Relaxed surfaces of La4Pd6O19 (I23)

Miller indices refer to the conventional cell with roughly a = 9.2 Å. A slab's termination, or an adsorbate's site, needn't be the most stable one. Unless it was free, the lattice is the bulk crystal's, which may come from another functional.

A (211) slab (12 La, 57 O and 18 Pd atoms, net moment 2.8 μB), relaxed in RPBE with the first 35 atoms held:
87
Lattice="7.9185 0 0 0 12.9309 0 0 0 26.6284" pbc="T T F"
O 0.828 0 11.234
O 5.68 0.257 11.259
Pd 6.117 2.206 11.336
O 6.107 4.247 11.343
O 6.107 8.684 11.343
O 3.041 8.533 11.553
O 4.514 6.208 12.084
O 4.451 2.218 12.514
Pd 4.441 4.259 12.521
La 7.068 6.465 12.469
O 4.451 10.713 12.514
La 1.788 2.085 12.591
O 1.811 6.465 12.623
La 1.788 10.846 12.591
O 7.154 11.309 12.561
O 7.154 1.88 13.007
Pd 6.117 9.698 13.114
Pd 3.478 7.492 13.202
O 7.89 8.79 13.278
O 0.392 4.398 13.426
O 2.64 0 13.795
La 5.193 0 13.795
O 3.031 3.947 13.903
O 5.251 8.088 13.907
O 5.671 4.586 14.055
O 2.611 8.984 14.201
Pd 1.801 5.439 14.388
Pd 7.08 3.233 14.476
O 5.68 10.606 14.84
O 3.468 6.465 14.967
O 0.401 6.723 14.992
O 0.828 2.218 15.076
Pd 0.838 8.671 15.069
O 0.828 10.713 15.076
O 5.68 2.067 15.286
O 0.758 9.45 7.732
O 0.62 2.297 7.892
O 2.086 12.616 8.356
Pd 1.659 10.742 8.706
O 1.823 4.589 8.921
O 4.609 5.096 8.861
O 7.132 12.907 8.912
La 7.25 4.344 9.146
O 4.433 8.377 9.139
La 6.859 8.578 9.128
La 4.408 0.094 9.228
Pd 0.873 1.056 9.359
Pd 3.496 3.526 9.354
O 5.212 2.423 9.456
O 5.657 10.874 9.646
O 2.661 1.745 9.982
La 3.019 6.479 10.024
O 7.625 6.526 9.99
O 3.034 11.094 10.214
O 0.409 10.321 10.252
O 0.023 2.476 10.496
Pd 7.11 11.894 10.647
Pd 4.409 9.694 10.694
O 3.004 4.156 11.163
O 7.02 12.715 15.863
La 1.659 12.837 16.126
La 4.5 4.47 16.234
La 4.446 8.516 16.18
O 7.165 4.229 16.324
O 1.953 4.782 16.287
O 7.096 8.712 16.251
Pd 7.042 10.743 16.285
O 4.293 0.021 16.551
O 1.906 8.266 16.783
Pd 0.913 3.176 16.883
Pd 6.025 1.099 17.045
O 2.572 2.113 16.998
O 5.425 6.483 17.093
La 7.715 6.518 17.308
O 2.915 10.722 17.377
O 5.532 10.37 17.528
O 7.855 1.642 17.646
O 0.416 11.139 17.771
O 5.086 2.615 18.076
Pd 1.403 9.565 18.225
Pd 4.391 11.818 18.169
O 5.963 12.88 18.661
Pd 3.319 2.056 18.795
O 1.386 3.934 18.797
O 2.745 4.041 18.859
O 0.601 8.152 19.09
O 3.271 0.186 19.168

A (211) slab (12 La, 57 O and 18 Pd atoms, net moment 2.9 μB), relaxed in RPBE with the first 43 atoms held:
87
Lattice="7.9185 0 0 0 12.9309 0 0 0 26.6284" pbc="T T F"
O 0.758 9.45 6.482
O 0.62 2.297 6.642
O 2.086 12.616 7.106
Pd 1.659 10.742 7.456
O 4.609 5.096 7.611
O 1.823 4.589 7.671
O 7.132 12.907 7.662
La 7.25 4.344 7.896
O 4.433 8.377 7.889
La 6.859 8.578 7.878
La 4.408 0.094 7.978
Pd 0.873 1.056 8.109
Pd 3.496 3.526 8.104
O 5.212 2.423 8.206
O 5.657 10.874 8.396
O 2.661 1.745 8.732
O 7.625 6.526 8.74
La 3.019 6.479 8.774
O 0.409 10.321 9.002
O 3.034 11.094 8.964
O 0.023 2.476 9.246
Pd 4.409 9.694 9.444
Pd 7.11 11.894 9.397
O 3.004 4.156 9.913
O 0.828 0 9.984
O 5.68 0.257 10.009
Pd 6.117 2.206 10.086
O 6.107 4.247 10.093
O 6.107 8.684 10.093
O 3.041 8.533 10.303
O 4.514 6.208 10.834
La 7.068 6.465 11.219
La 1.788 2.085 11.341
O 4.451 2.218 11.264
Pd 4.441 4.259 11.271
O 4.451 10.713 11.264
La 1.788 10.846 11.341
O 7.154 11.309 11.311
O 1.811 6.465 11.373
O 7.154 1.88 11.757
Pd 6.117 9.698 11.864
Pd 3.478 7.492 11.952
O 7.89 8.79 12.028
O 0.406 4.328 12.165
O 5.275 8.062 12.629
O 2.655 12.909 12.569
La 5.224 12.928 12.578
O 3.047 3.92 12.656
O 5.691 4.611 12.796
O 2.626 8.988 12.962
Pd 1.804 5.399 13.116
Pd 7.067 3.216 13.263
O 5.648 10.605 13.587
O 3.444 6.452 13.694
O 0.398 6.712 13.684
O 0.756 2.136 13.846
Pd 0.844 8.676 13.819
O 0.797 10.739 13.855
O 5.626 2.114 14.164
O 6.985 12.72 14.661
La 4.446 8.493 14.912
La 1.66 12.808 14.877
La 4.498 4.455 14.98
O 1.951 4.731 15.014
O 7.088 8.706 14.987
Pd 7.008 10.738 15.05
O 7.163 4.229 15.088
O 4.28 0.016 15.353
O 1.904 8.26 15.534
Pd 0.889 3.149 15.648
O 2.533 2.07 15.787
O 5.421 6.475 15.82
Pd 5.998 1.095 15.871
La 7.715 6.511 16.023
O 2.868 10.747 16.148
O 5.492 10.345 16.282
O 7.804 1.673 16.478
O 0.375 11.119 16.543
O 5.055 2.599 16.906
Pd 1.377 9.551 16.98
Pd 4.367 11.796 16.956
O 1.368 3.944 17.542
O 5.945 12.838 17.462
Pd 3.285 2.034 17.585
O 2.726 4.026 17.613
O 0.585 8.124 17.829
O 3.263 0.168 17.976

A (211) slab (12 La, 57 O and 18 Pd atoms, net moment 2.8 μB), relaxed in RPBE with the first 44 atoms held:
87
Lattice="7.9185 0 0 0 12.9309 0 0 0 26.6284" pbc="T T F"
O 3.271 0.186 6.21
O 0.601 8.152 6.288
O 2.745 4.041 6.519
Pd 3.319 2.056 6.583
O 1.386 3.934 6.582
O 5.963 12.88 6.718
Pd 1.403 9.565 7.154
Pd 4.391 11.818 7.21
O 5.086 2.615 7.302
O 0.416 11.139 7.607
O 7.855 1.642 7.733
O 5.532 10.37 7.85
O 2.915 10.722 8.002
La 7.715 6.518 8.071
Pd 6.025 1.099 8.333
O 5.425 6.483 8.285
O 2.572 2.113 8.381
Pd 0.913 3.176 8.495
O 1.906 8.266 8.595
O 4.293 0.021 8.827
O 7.165 4.229 9.055
La 4.5 4.47 9.144
O 1.953 4.782 9.091
O 7.096 8.712 9.127
Pd 7.042 10.743 9.094
La 4.446 8.516 9.199
La 1.659 12.837 9.252
O 7.02 12.715 9.516
O 5.68 2.067 10.093
O 0.828 2.218 10.303
Pd 0.838 8.671 10.31
O 0.828 10.713 10.303
O 3.468 6.465 10.412
O 0.401 6.723 10.386
O 5.68 10.606 10.538
Pd 7.08 3.233 10.903
Pd 1.801 5.439 10.991
O 2.611 8.984 11.178
O 5.671 4.586 11.323
O 3.031 3.947 11.475
O 5.251 8.088 11.472
O 2.64 0 11.583
La 5.193 0 11.583
O 0.392 4.398 11.952
O 7.887 8.811 12.097
Pd 3.459 7.493 12.192
Pd 6.101 9.728 12.259
O 7.145 1.865 12.372
La 1.784 2.071 12.794
O 1.798 6.456 12.761
La 7.058 6.477 12.811
La 1.792 10.819 12.793
O 7.163 11.335 12.793
O 4.463 2.18 12.902
Pd 4.458 4.235 12.862
O 4.411 10.746 12.895
O 4.524 6.199 13.304
O 2.989 8.547 13.873
O 6.17 4.229 14.008
O 6.024 8.701 14.002
O 5.736 0.247 14.123
Pd 6.153 2.205 14.063
O 3.029 4.132 14.225
O 0.94 12.911 14.247
Pd 4.385 9.706 14.699
Pd 7.155 11.889 14.73
O 0.066 2.466 14.889
O 0.434 10.305 15.12
O 3.041 11.105 15.219
La 3.034 6.476 15.358
O 7.632 6.538 15.363
O 2.695 1.749 15.456
O 5.676 10.876 15.709
O 5.251 2.428 15.938
Pd 3.532 3.533 16.04
Pd 0.905 1.057 16.065
La 4.44 0.092 16.154
La 7.272 4.373 16.206
O 4.443 8.383 16.244
La 6.867 8.573 16.213
O 1.86 4.605 16.468
O 4.654 5.106 16.504
O 7.169 12.881 16.48
Pd 1.653 10.752 16.697
O 2.109 12.614 17.075
O 0.615 2.301 17.51
O 0.746 9.446 17.644

A (211) slab with OH added as an adsorbate (1 H, 12 La, 58 O and 18 Pd atoms, net moment 1.7 μB), relaxed in RPBE with the first 44 atoms held:
89
Lattice="7.9185 0 0 0 12.9309 0 0 0 26.6284" pbc="T T F"
O 3.271 0.186 6.21
O 0.601 8.152 6.288
O 2.745 4.041 6.519
Pd 3.319 2.056 6.583
O 1.386 3.934 6.582
O 5.963 12.88 6.718
Pd 1.403 9.565 7.154
Pd 4.391 11.818 7.21
O 5.086 2.615 7.302
O 0.416 11.139 7.607
O 7.855 1.642 7.733
O 5.532 10.37 7.85
O 2.915 10.722 8.002
La 7.715 6.518 8.071
Pd 6.025 1.099 8.333
O 5.425 6.483 8.285
O 2.572 2.113 8.381
Pd 0.913 3.176 8.495
O 1.906 8.266 8.595
O 4.293 0.021 8.827
O 7.165 4.229 9.055
La 4.5 4.47 9.144
O 1.953 4.782 9.091
O 7.096 8.712 9.127
Pd 7.042 10.743 9.094
La 4.446 8.516 9.199
La 1.659 12.837 9.252
O 7.02 12.715 9.516
O 5.68 2.067 10.093
O 0.828 2.218 10.303
Pd 0.838 8.671 10.31
O 0.828 10.713 10.303
O 3.468 6.465 10.412
O 0.401 6.723 10.386
O 5.68 10.606 10.538
Pd 7.08 3.233 10.903
Pd 1.801 5.439 10.991
O 2.611 8.984 11.178
O 5.671 4.586 11.323
O 3.031 3.947 11.475
O 5.251 8.088 11.472
O 2.64 0 11.583
La 5.193 0 11.583
O 0.392 4.398 11.952
O 7.916 8.805 12.091
Pd 3.474 7.486 12.186
Pd 6.145 9.726 12.253
O 7.144 1.874 12.38
O 1.805 6.469 12.742
La 1.777 2.109 12.802
La 7.046 6.459 12.822
La 1.839 10.83 12.76
O 7.193 11.342 12.786
O 4.446 2.2 12.902
Pd 4.413 4.252 12.887
O 4.465 10.747 12.909
O 4.529 6.214 13.311
O 3.107 8.547 13.844
O 6.118 4.226 14.01
O 6.195 8.697 13.992
O 5.73 0.239 14.12
Pd 6.15 2.194 14.066
O 0.913 0.01 14.159
O 2.96 4.203 14.317
Pd 4.537 9.664 14.679
Pd 7.179 11.927 14.732
O 0.02 2.485 14.98
O 0.504 10.422 15.064
O 3.131 10.941 15.231
O 2.756 1.626 15.277
O 7.517 6.374 15.408
La 3.058 6.792 15.52
O 5.761 10.864 15.721
O 5.261 2.41 15.942
Pd 0.989 1.016 15.99
Pd 3.458 3.352 16.056
La 4.391 12.905 16.131
La 6.77 4.435 16.243
O 4.681 8.333 16.218
La 7.145 8.589 16.228
O 7.202 0.005 16.484
O 1.63 8.49 16.499
Pd 1.741 10.533 16.617
O 4.428 5.033 16.655
O 1.542 3.687 16.848
O 2.093 12.503 17.003
O 1.297 2.49 17.496
O 0.233 10.299 17.968
H 7.758 11.196 17.973

A (211) slab with OH added as an adsorbate (1 H, 12 La, 58 O and 18 Pd atoms, net moment 1.6 μB), relaxed in RPBE with the first 44 atoms held:
89
Lattice="7.9185 0 0 0 12.9309 0 0 0 26.6284" pbc="T T F"
O 3.271 0.186 6.21
O 0.601 8.152 6.288
O 2.745 4.041 6.519
Pd 3.319 2.056 6.583
O 1.386 3.934 6.582
O 5.963 12.88 6.718
Pd 1.403 9.565 7.154
Pd 4.391 11.818 7.21
O 5.086 2.615 7.302
O 0.416 11.139 7.607
O 7.855 1.642 7.733
O 5.532 10.37 7.85
O 2.915 10.722 8.002
La 7.715 6.518 8.071
Pd 6.025 1.099 8.333
O 5.425 6.483 8.285
O 2.572 2.113 8.381
Pd 0.913 3.176 8.495
O 1.906 8.266 8.595
O 4.293 0.021 8.827
O 7.165 4.229 9.055
La 4.5 4.47 9.144
O 1.953 4.782 9.091
O 7.096 8.712 9.127
Pd 7.042 10.743 9.094
La 4.446 8.516 9.199
La 1.659 12.837 9.252
O 7.02 12.715 9.516
O 5.68 2.067 10.093
O 0.828 2.218 10.303
Pd 0.838 8.671 10.31
O 0.828 10.713 10.303
O 3.468 6.465 10.412
O 0.401 6.723 10.386
O 5.68 10.606 10.538
Pd 7.08 3.233 10.903
Pd 1.801 5.439 10.991
O 2.611 8.984 11.178
O 5.671 4.586 11.323
O 3.031 3.947 11.475
O 5.251 8.088 11.472
O 2.64 0 11.583
La 5.193 0 11.583
O 0.392 4.398 11.952
O 7.897 8.81 12.096
Pd 3.467 7.501 12.176
Pd 6.113 9.721 12.267
O 7.156 1.88 12.385
La 1.783 2.084 12.792
O 1.813 6.465 12.759
La 7.091 6.476 12.812
La 1.802 10.822 12.8
O 7.172 11.31 12.818
O 4.474 2.202 12.912
Pd 4.432 4.241 12.872
O 4.442 10.763 12.902
O 4.519 6.211 13.308
O 3.017 8.574 13.843
O 6.119 4.251 14.021
O 6.054 8.693 14.014
O 5.775 0.251 14.137
Pd 6.188 2.216 14.088
O 0.899 12.885 14.181
O 2.955 4.165 14.279
Pd 4.43 9.697 14.696
Pd 7.172 11.868 14.757
O 0.061 2.474 14.969
O 0.47 10.293 15.131
O 7.737 6.488 15.204
La 3.004 6.551 15.23
O 3.081 11.092 15.209
O 2.776 1.598 15.268
O 5.71 10.841 15.752
Pd 0.998 1.018 15.988
O 5.304 2.454 15.963
Pd 3.468 3.334 16.023
La 4.507 0.024 16.159
O 4.429 8.316 16.177
La 6.784 4.636 16.303
La 6.896 8.441 16.325
O 4.355 5.073 16.528
O 7.225 12.919 16.499
Pd 1.699 10.735 16.683
O 1.56 3.688 16.802
O 2.173 12.597 17.048
O 1.318 2.512 17.467
O 0.809 9.446 17.648
O 6.707 6.495 17.851
H 6.022 6.495 18.539

A (211) slab with O2H added as an adsorbate (1 H, 12 La, 59 O and 18 Pd atoms, net moment 1.7 μB), relaxed in RPBE with the first 44 atoms held:
90
Lattice="7.9185 0 0 0 12.9309 0 0 0 26.6284" pbc="T T F"
O 3.271 0.186 6.21
O 0.601 8.152 6.288
O 2.745 4.041 6.519
Pd 3.319 2.056 6.583
O 1.386 3.934 6.582
O 5.963 12.88 6.718
Pd 1.403 9.565 7.154
Pd 4.391 11.818 7.21
O 5.086 2.615 7.302
O 0.416 11.139 7.607
O 7.855 1.642 7.733
O 5.532 10.37 7.85
O 2.915 10.722 8.002
La 7.715 6.518 8.071
Pd 6.025 1.099 8.333
O 5.425 6.483 8.285
O 2.572 2.113 8.381
Pd 0.913 3.176 8.495
O 1.906 8.266 8.595
O 4.293 0.021 8.827
O 7.165 4.229 9.055
La 4.5 4.47 9.144
O 1.953 4.782 9.091
O 7.096 8.712 9.127
Pd 7.042 10.743 9.094
La 4.446 8.516 9.199
La 1.659 12.837 9.252
O 7.02 12.715 9.516
O 5.68 2.067 10.093
O 0.828 2.218 10.303
Pd 0.838 8.671 10.31
O 0.828 10.713 10.303
O 3.468 6.465 10.412
O 0.401 6.723 10.386
O 5.68 10.606 10.538
Pd 7.08 3.233 10.903
Pd 1.801 5.439 10.991
O 2.611 8.984 11.178
O 5.671 4.586 11.323
O 3.031 3.947 11.475
O 5.251 8.088 11.472
O 2.64 0 11.583
La 5.193 0 11.583
O 0.392 4.398 11.952
O 7.887 8.803 12.095
Pd 3.458 7.501 12.186
O 7.185 1.846 12.343
Pd 6.106 9.723 12.263
La 1.803 2.11 12.813
O 1.793 6.466 12.766
La 7.061 6.454 12.762
La 1.807 10.84 12.799
O 7.161 11.319 12.809
O 4.482 2.201 12.871
Pd 4.434 4.236 12.875
O 4.421 10.744 12.91
O 4.532 6.205 13.3
O 3.013 8.542 13.878
Pd 6.193 2.203 14.01
O 6.183 4.257 13.981
O 6.056 8.691 14.006
O 5.745 0.255 14.129
O 0.899 12.887 14.185
O 3.024 4.138 14.372
Pd 4.412 9.701 14.71
Pd 7.148 11.892 14.742
O 0.071 2.477 14.911
O 0.45 10.305 15.129
O 3.071 11.097 15.238
O 2.765 1.597 15.315
La 3.15 6.475 15.282
O 7.593 6.457 15.542
O 5.694 10.867 15.742
O 5.356 2.432 15.819
Pd 0.969 1.025 15.992
Pd 3.519 3.266 16.155
O 4.479 8.323 16.225
La 6.904 8.579 16.232
La 4.51 0.107 16.273
La 6.818 4.396 16.259
O 7.189 0.008 16.483
O 4.494 5.05 16.62
Pd 1.674 10.727 16.695
O 1.572 3.681 16.877
O 2.114 12.589 17.046
O 1.059 2.536 17.459
O 0.766 9.433 17.667
O 3.866 2.239 17.939
O 5.03 2.736 18.655
H 4.604 3.405 19.227

A (211) slab with O2H added as an adsorbate (1 H, 12 La, 59 O and 18 Pd atoms, net moment 2.5 μB), relaxed in RPBE with the first 44 atoms held:
90
Lattice="7.9185 0 0 0 12.9309 0 0 0 26.6284" pbc="T T F"
O 3.271 0.186 6.21
O 0.601 8.152 6.288
O 2.745 4.041 6.519
Pd 3.319 2.056 6.583
O 1.386 3.934 6.582
O 5.963 12.88 6.718
Pd 1.403 9.565 7.154
Pd 4.391 11.818 7.21
O 5.086 2.615 7.302
O 0.416 11.139 7.607
O 7.855 1.642 7.733
O 5.532 10.37 7.85
O 2.915 10.722 8.002
La 7.715 6.518 8.071
Pd 6.025 1.099 8.333
O 5.425 6.483 8.285
O 2.572 2.113 8.381
Pd 0.913 3.176 8.495
O 1.906 8.266 8.595
O 4.293 0.021 8.827
O 7.165 4.229 9.055
La 4.5 4.47 9.144
O 1.953 4.782 9.091
O 7.096 8.712 9.127
Pd 7.042 10.743 9.094
La 4.446 8.516 9.199
La 1.659 12.837 9.252
O 7.02 12.715 9.516
O 5.68 2.067 10.093
O 0.828 2.218 10.303
Pd 0.838 8.671 10.31
O 0.828 10.713 10.303
O 3.468 6.465 10.412
O 0.401 6.723 10.386
O 5.68 10.606 10.538
Pd 7.08 3.233 10.903
Pd 1.801 5.439 10.991
O 2.611 8.984 11.178
O 5.671 4.586 11.323
O 3.031 3.947 11.475
O 5.251 8.088 11.472
O 2.64 0 11.583
La 5.193 0 11.583
O 0.392 4.398 11.952
O 7.91 8.798 12.093
Pd 3.466 7.491 12.189
Pd 6.139 9.724 12.25
O 7.144 1.861 12.368
La 7.049 6.448 12.743
La 1.797 2.081 12.765
O 1.8 6.467 12.763
La 1.813 10.813 12.773
O 7.231 11.31 12.811
O 4.454 2.192 12.903
Pd 4.418 4.247 12.884
O 4.459 10.75 12.912
O 4.523 6.212 13.317
O 3.07 8.558 13.871
O 6.135 4.23 13.996
O 6.139 8.685 13.978
O 5.767 0.229 14.125
Pd 6.164 2.191 14.052
O 0.93 0.013 14.187
O 2.972 4.201 14.323
Pd 4.514 9.676 14.695
Pd 7.22 11.902 14.743
O 0.055 2.506 14.923
O 0.552 10.378 15.202
O 2.786 1.614 15.345
O 3.181 11.006 15.269
O 7.574 6.411 15.372
La 3.079 6.675 15.426
O 5.809 10.824 15.724
Pd 0.961 1.094 15.97
O 5.293 2.435 15.951
Pd 3.477 3.35 16.066
La 7.116 8.551 16.116
La 4.648 0.004 16.243
La 6.8 4.446 16.208
O 4.639 8.3 16.168
O 7.165 0.072 16.5
O 4.468 5.071 16.607
Pd 1.928 10.436 16.73
O 1.561 3.759 16.809
O 1.58 8.533 16.806
O 2.039 12.585 17.11
O 1.207 2.579 17.464
H 1.653 12.668 17.998
O 3.255 10.303 18.325
O 4.151 11.244 18.44

A (211) slab with O2H added as an adsorbate (1 H, 12 La, 59 O and 18 Pd atoms, net moment 1.8 μB), relaxed in RPBE with the first 44 atoms held:
90
Lattice="7.9185 0 0 0 12.9309 0 0 0 26.6284" pbc="T T F"
O 3.271 0.186 6.21
O 0.601 8.152 6.288
O 2.745 4.041 6.519
Pd 3.319 2.056 6.583
O 1.386 3.934 6.582
O 5.963 12.88 6.718
Pd 1.403 9.565 7.154
Pd 4.391 11.818 7.21
O 5.086 2.615 7.302
O 0.416 11.139 7.607
O 7.855 1.642 7.733
O 5.532 10.37 7.85
O 2.915 10.722 8.002
La 7.715 6.518 8.071
Pd 6.025 1.099 8.333
O 5.425 6.483 8.285
O 2.572 2.113 8.381
Pd 0.913 3.176 8.495
O 1.906 8.266 8.595
O 4.293 0.021 8.827
O 7.165 4.229 9.055
La 4.5 4.47 9.144
O 1.953 4.782 9.091
O 7.096 8.712 9.127
Pd 7.042 10.743 9.094
La 4.446 8.516 9.199
La 1.659 12.837 9.252
O 7.02 12.715 9.516
O 5.68 2.067 10.093
O 0.828 2.218 10.303
Pd 0.838 8.671 10.31
O 0.828 10.713 10.303
O 3.468 6.465 10.412
O 0.401 6.723 10.386
O 5.68 10.606 10.538
Pd 7.08 3.233 10.903
Pd 1.801 5.439 10.991
O 2.611 8.984 11.178
O 5.671 4.586 11.323
O 3.031 3.947 11.475
O 5.251 8.088 11.472
O 2.64 0 11.583
La 5.193 0 11.583
O 0.392 4.398 11.952
O 7.902 8.809 12.093
Pd 3.462 7.487 12.205
Pd 6.127 9.73 12.255
O 7.166 1.857 12.359
O 1.811 6.459 12.73
La 6.993 6.465 12.747
La 1.805 2.078 12.79
La 1.84 10.816 12.795
O 7.204 11.314 12.801
O 4.487 2.178 12.91
Pd 4.43 4.233 12.886
O 4.44 10.746 12.906
O 4.519 6.194 13.302
O 3.071 8.531 13.92
O 6.143 4.183 13.988
O 6.094 8.737 13.992
O 5.815 0.22 14.124
Pd 6.212 2.178 14.058
O 0.967 12.901 14.164
O 3.022 4.199 14.354
Pd 4.488 9.716 14.714
Pd 7.238 11.882 14.737
O 0.109 2.474 14.929
O 7.237 6.439 15.117
O 0.556 10.313 15.136
O 3.142 11.122 15.236
O 2.85 1.629 15.273
La 3.253 6.622 15.598
O 5.791 10.867 15.729
Pd 1.071 1.037 15.982
O 5.396 2.407 15.962
Pd 3.589 3.322 16.065
La 4.587 0.024 16.178
La 6.952 4.501 16.184
La 7.085 8.535 16.196
O 4.643 8.431 16.293
O 7.303 12.924 16.481
O 4.625 4.982 16.655
Pd 1.76 10.814 16.718
O 1.674 3.664 16.833
O 1.083 6.795 16.828
O 2.255 12.658 17.065
O 1.379 2.487 17.473
O 0.806 9.599 17.743
O 2.051 7.123 17.929
H 1.816 8.08 18.076

A (211) slab (12 La, 57 O and 18 Pd atoms, net moment 1.5 μB), relaxed in RPBE with the first 44 atoms held:
87
Lattice="7.9185 0 0 0 12.9309 0 0 0 26.6284" pbc="T T F"
O 3.271 0.186 6.21
O 0.601 8.152 6.288
O 2.745 4.041 6.519
Pd 3.319 2.056 6.583
O 1.386 3.934 6.582
O 5.963 12.88 6.718
Pd 1.403 9.565 7.154
Pd 4.391 11.818 7.21
O 5.086 2.615 7.302
O 0.416 11.139 7.607
O 7.855 1.642 7.733
O 5.532 10.37 7.85
O 2.915 10.722 8.002
La 7.715 6.518 8.071
Pd 6.025 1.099 8.333
O 5.425 6.483 8.285
O 2.572 2.113 8.381
Pd 0.913 3.176 8.495
O 1.906 8.266 8.595
O 4.293 0.021 8.827
O 7.165 4.229 9.055
La 4.5 4.47 9.144
O 1.953 4.782 9.091
O 7.096 8.712 9.127
Pd 7.042 10.743 9.094
La 4.446 8.516 9.199
La 1.659 12.837 9.252
O 7.02 12.715 9.516
O 5.68 2.067 10.093
O 0.828 2.218 10.303
Pd 0.838 8.671 10.31
O 0.828 10.713 10.303
O 3.468 6.465 10.412
O 0.401 6.723 10.386
O 5.68 10.606 10.538
Pd 7.08 3.233 10.903
Pd 1.801 5.439 10.991
O 2.611 8.984 11.178
O 5.671 4.586 11.323
O 3.031 3.947 11.475
O 5.251 8.088 11.472
O 2.64 0 11.583
La 5.193 0 11.583
O 0.392 4.398 11.952
O 7.893 8.802 12.097
Pd 3.46 7.498 12.183
Pd 6.115 9.725 12.263
O 7.16 1.869 12.374
La 7.064 6.478 12.717
La 1.791 2.08 12.771
O 1.795 6.464 12.775
La 1.804 10.825 12.782
O 7.181 11.323 12.804
O 4.474 2.199 12.9
Pd 4.436 4.239 12.874
O 4.434 10.751 12.911
O 4.54 6.211 13.3
O 3.02 8.557 13.871
O 6.159 4.25 14.004
O 6.073 8.681 14.008
O 5.774 0.25 14.125
Pd 6.188 2.202 14.063
O 0.916 12.907 14.195
O 2.991 4.192 14.316
Pd 4.432 9.7 14.699
Pd 7.185 11.891 14.746
O 0.067 2.483 14.957
O 0.478 10.315 15.137
O 3.085 11.101 15.209
O 2.792 1.63 15.29
La 3.158 6.559 15.294
O 7.651 6.471 15.568
O 5.721 10.857 15.732
Pd 1.013 1.035 16
O 5.315 2.427 15.954
Pd 3.507 3.343 16.056
La 4.511 0.02 16.16
La 6.867 4.444 16.221
O 4.485 8.33 16.232
La 6.932 8.604 16.231
O 7.229 0 16.498
O 4.509 5.061 16.587
Pd 1.724 10.74 16.705
O 1.59 3.717 16.825
O 2.188 12.613 17.055
O 1.304 2.53 17.486
O 0.792 9.457 17.669
